Relaxed structures: HgSnAs2

In HgSnAs2, every Hg atom was replaced by Mg, Zn or Cd. Each began in the structure of HgSnAs2, and the atoms and the lattice relaxed within its symmetry.

MgSnAs2 (started in Cm), relaxed in PBEsol (VASP) (doubtful: it relaxed to a cell whose proportions differ from the given one's by over 8%):
{"group": "R3m", "cell": {"a": 4.29, "c": 20.769}, "sites": [["As", "3a", 0, 0, 0.1206], ["As", "3a", 0, 0, 0.6305], ["Mg", "3a", 0, 0, 0.9898], ["Sn", "3a", 0, 0, 0.5081]]}

ZnSnAs2 (Cm), relaxed in r2SCAN (VASP):
{"group": "Cm", "cell": {"a": 7.193, "b": 4.153, "c": 7.192, "beta": 109.49}, "sites": [["As", "2a", 0.1175, 0, 0.352], ["As", "2a", 0.134, 0.5, 0.9041], ["Sn", "2a", 0.0085, 0.5, 0.5251], ["Zn", "2a", 0.4891, 0.5, 0.9698]]}

ZnSnAs2 (started in Cm), relaxed in PBEsol (VASP) (doubtful: it relaxed to a cell whose proportions differ from the given one's by over 8%):
{"group": "R3m", "cell": {"a": 4.142, "c": 20.2}, "sites": [["As", "3a", 0, 0, 0.116], ["As", "3a", 0, 0, 0.6355], ["Sn", "3a", 0, 0, 0.5079], ["Zn", "3a", 0, 0, 0.9896]]}

CdSnAs2 (Cm), relaxed in r2SCAN (VASP):
{"group": "Cm", "cell": {"a": 7.52, "b": 4.346, "c": 7.455, "beta": 109.64}, "sites": [["As", "2a", 0.3706, 0, 0.1136], ["As", "2a", 0.3769, 0.5, 0.6324], ["Cd", "2a", 0.0078, 0, 0.0255], ["Sn", "2a", 0.4918, 0, 0.4776]]}

CdSnAs2 (started in Cm), relaxed in PBEsol (VASP) (doubtful: it relaxed to a cell whose proportions differ from the given one's by over 8%):
{"group": "R3m", "cell": {"a": 4.326, "c": 20.896}, "sites": [["As", "3a", 0, 0, 0.3703], ["As", "3a", 0, 0, 0.8787], ["Cd", "3a", 0, 0, 0.0087], ["Sn", "3a", 0, 0, 0.4932]]}

CdSnAs2 (Cm), held on the lattice of HgSnAs2, relaxed in r2SCAN (VASP):
{"group": "Cm", "cell": {"a": 7.539, "b": 4.362, "c": 7.462, "beta": 109.68}, "sites": [["As", "2a", 0.3705, 0, 0.1133], ["As", "2a", 0.377, 0.5, 0.6321], ["Cd", "2a", 0.0077, 0, 0.026], ["Sn", "2a", 0.4919, 0, 0.4776]]}

CdSnAs2 (Cm), held on the lattice of HgSnAs2, relaxed in PBEsol (VASP) (doubtful: it relaxed to a cell whose proportions differ from the given one's by over 8%):
{"group": "Cm", "cell": {"a": 7.522, "b": 4.344, "c": 7.41, "beta": 109.78}, "sites": [["As", "2a", 0.3694, 0, 0.1098], ["As", "2a", 0.3776, 0.5, 0.6347], ["Cd", "2a", 0.008, 0, 0.0258], ["Sn", "2a", 0.4922, 0, 0.4788]]}
